Relaxed structures: P-3m1 BaMg2Sb2(10-11) on P-3m1 La2O2S(01-11)

2 cells of BaMg2Sb2(10-11) on 3 of La2O2S(01-11), with [2-1-1-3] along [10-1-1]; the film is strained by +4.7% and +3.0% in the plane and −1.3% along its normal. The learned potential PET-MAD placed the film on the substrate, for up to three pairs of terminations. DFT then relaxed up to 6 Å on each side of the interface, with the rest of the substrate held and the rest of the film rigid, and the same atoms of each slab alone.

The interface (12 Ba, 36 La, 24 Mg, 36 O, 18 S and 24 Sb atoms), relaxed in r2SCAN+rVV10:
150
Lattice="6.0636 7.7653 0 -6.0636 7.7653 0 0 0 51.84" pbc="T T F"
O -0.003 3.503 6.71
O -2.024 11.268 6.71
O 2.018 11.268 6.71
La -4.048 10.186 7.243
La -0.005 10.186 7.243
La 4.037 10.186 7.243
S -0.003 0.064 7.293
S -2.024 7.83 7.293
S 2.019 7.83 7.293
La -4.045 5.593 7.659
La -0.002 5.593 7.659
La 4.04 5.593 7.659
O -2.022 4.558 8.41
O 2.02 4.558 8.41
O -0.001 12.323 8.41
O -4.044 9.672 9.582
O -0.002 9.672 9.582
O 4.041 9.672 9.582
La -0.003 0.809 10.312
La -2.024 8.575 10.312
La 2.018 8.575 10.312
S -4.045 6.313 10.521
S -0.003 6.313 10.521
S 4.04 6.313 10.521
La -2.022 4.046 10.709
La 2.02 4.046 10.709
La -0.001 11.811 10.709
O 0 2.962 11.42
O -2.021 10.727 11.42
O 2.021 10.727 11.42
O 0 0.321 12.701
O -2.021 8.086 12.701
O 2.021 8.086 12.701
La -4.042 6.994 13.456
La 0 6.994 13.456
La 4.042 6.994 13.456
S -2.021 4.735 13.623
S 2.021 4.735 13.623
S 0 12.5 13.623
La 0 2.476 13.789
La -2.021 10.241 13.789
La 2.021 10.241 13.789
O -4.042 9.149 14.545
O 0 9.149 14.545
O 4.042 9.149 14.545
O -4.042 6.508 15.826
O 0 6.508 15.826
O 4.042 6.508 15.826
La -2.021 5.416 16.581
La 2.021 5.416 16.581
La 0 13.181 16.581
S 0 3.157 16.748
S -2.021 10.922 16.748
S 2.021 10.922 16.748
La -4.042 8.663 16.914
La 0 8.663 16.914
La 4.042 8.663 16.914
O -2.021 7.571 17.67
O 2.021 7.571 17.67
O 0 15.336 17.67
O -2.027 4.947 18.943
O 2.058 4.936 18.948
O -0.036 12.706 18.95
La 0.04 3.857 19.662
La 1.971 11.619 19.668
S 4.031 9.389 19.817
La -2.015 11.597 19.777
S -4.02 9.329 19.891
S -0.014 9.337 19.911
La -2.001 7.082 20.034
La 2.043 7.097 20.07
La -0.047 14.862 20.057
O -4.089 6.04 20.741
O 0.045 6.019 20.741
O 4.034 5.966 20.859
O 0.135 3.289 21.95
O 1.848 11.104 21.986
O -2.002 11.114 22.188
La 4.035 10.114 22.555
La -4.064 9.973 22.844
O -2.034 4.57 22.92
La -4.046 5.567 23.011
S 5.939 7.824 23.021
La 0.036 10.099 23.003
La 0.018 5.502 23.069
S -1.957 7.821 23.113
S 2.099 7.836 23.068
La 4.023 5.477 23.307
O 1.91 4.3 23.921
O 0.09 12.307 23.971
Mg -1.838 7.738 25.634
Mg 1.449 3.967 25.807
Sb -1.355 4.903 26.266
Sb -4.37 8.896 26.301
Ba 4.123 9.017 26.517
Ba 0.808 12.878 26.504
Sb 0.36 9.388 26.593
Sb 3.482 5.612 26.862
Mg 0.771 6.646 27.57
Mg -2.213 10.468 27.596
Mg -1.753 4.662 29.128
Mg -4.769 8.543 29.138
Sb -1.384 1.833 29.909
Sb -4.41 5.715 29.919
Ba 0.994 9.878 30.123
Ba 4.043 6.002 30.219
Sb 0.369 6.287 30.397
Sb -2.663 10.17 30.397
Mg 0.739 3.455 31.199
Mg -2.293 7.338 31.199
Mg 4.276 9.303 32.779
Mg 1.244 13.186 32.779
Sb 4.646 6.476 33.578
Sb 1.615 10.359 33.578
Ba 0.971 6.757 33.807
Ba -2.061 10.64 33.807
Sb 0.332 3.153 34.037
Sb -2.7 7.035 34.037
Mg -2.329 4.204 34.839
Mg -5.361 8.086 34.839
Mg 4.239 6.169 36.419
Mg 1.207 10.051 36.419
Sb 1.578 7.224 37.218
Sb -1.454 11.107 37.218
Ba 0.934 3.623 37.447
Ba -2.097 7.506 37.447
Sb -2.736 3.901 37.677
Sb -5.768 7.784 37.677
Mg 3.697 8.835 38.48
Mg 0.666 12.717 38.48
Mg 1.17 6.917 40.059
Mg -1.861 10.8 40.059
Sb 1.541 4.09 40.858
Sb -1.49 7.973 40.858
Ba -2.134 4.371 41.087
Ba -5.166 8.254 41.087
Sb 3.285 8.538 41.336
Sb 0.253 12.421 41.336
Mg 3.644 5.702 42.118
Mg 0.612 9.584 42.118
Mg 1.062 3.706 43.657
Mg -1.97 7.589 43.657
Sb -1.523 4.82 44.532
Sb -4.555 8.702 44.532
Ba 3.916 9.013 44.726
Ba 0.884 12.895 44.726
Sb 3.271 5.413 44.962
Sb 0.24 9.295 44.962
Mg 0.646 6.492 45.197
Mg -2.386 10.375 45.197

The strained slab of P-3m1 BaMg2Sb2(10-11) alone (12 Ba, 24 Mg and 24 Sb atoms), relaxed in r2SCAN+rVV10:
60
Lattice="6.0636 7.7653 0 -6.0636 7.7653 0 0 0 33.6" pbc="T T F"
Mg 1.274 3.918 7.236
Mg -1.758 7.8 7.236
Sb -1.357 4.995 7.46
Sb -4.388 8.878 7.46
Ba 4.07 9.173 7.704
Ba 1.041 13.057 7.705
Sb 3.454 5.601 7.868
Sb 0.422 9.484 7.868
Mg 0.863 6.711 8.769
Mg -2.169 10.594 8.769
Mg -1.744 4.701 10.313
Mg -4.775 8.584 10.312
Sb -1.384 1.869 11.094
Sb -4.416 5.752 11.095
Ba 4.022 6.031 11.335
Ba 0.989 9.913 11.335
Sb 0.368 6.325 11.573
Sb -2.664 10.208 11.573
Mg 0.738 3.493 12.376
Mg -2.294 7.376 12.376
Mg 4.274 9.341 13.955
Mg 1.242 13.224 13.955
Sb 4.645 6.514 14.755
Sb 1.613 10.397 14.755
Ba 0.97 6.795 14.984
Ba -2.062 10.678 14.984
Sb 0.331 3.191 15.214
Sb -2.701 7.073 15.214
Mg -2.331 4.242 16.016
Mg -5.362 8.124 16.016
Mg 4.238 6.207 17.596
Mg 1.206 10.089 17.596
Sb 1.577 7.263 18.395
Sb -1.455 11.145 18.395
Ba 0.933 3.661 18.624
Ba -2.099 7.544 18.624
Sb -2.738 3.939 18.854
Sb -5.769 7.822 18.854
Mg 3.696 8.873 19.656
Mg 0.664 12.755 19.656
Mg 1.169 6.955 21.236
Mg -1.863 10.838 21.236
Sb 1.54 4.128 22.035
Sb -1.492 8.011 22.035
Ba -2.135 4.409 22.264
Ba -5.167 8.292 22.264
Sb 3.283 8.576 22.513
Sb 0.252 12.459 22.513
Mg 3.642 5.74 23.295
Mg 0.611 9.623 23.295
Mg 1.061 3.744 24.834
Mg -1.971 7.627 24.834
Sb -1.524 4.858 25.709
Sb -4.556 8.74 25.709
Ba 3.914 9.051 25.903
Ba 0.883 12.934 25.903
Sb 3.27 5.451 26.139
Sb 0.238 9.334 26.139
Mg 0.645 6.53 26.374
Mg -2.387 10.413 26.374
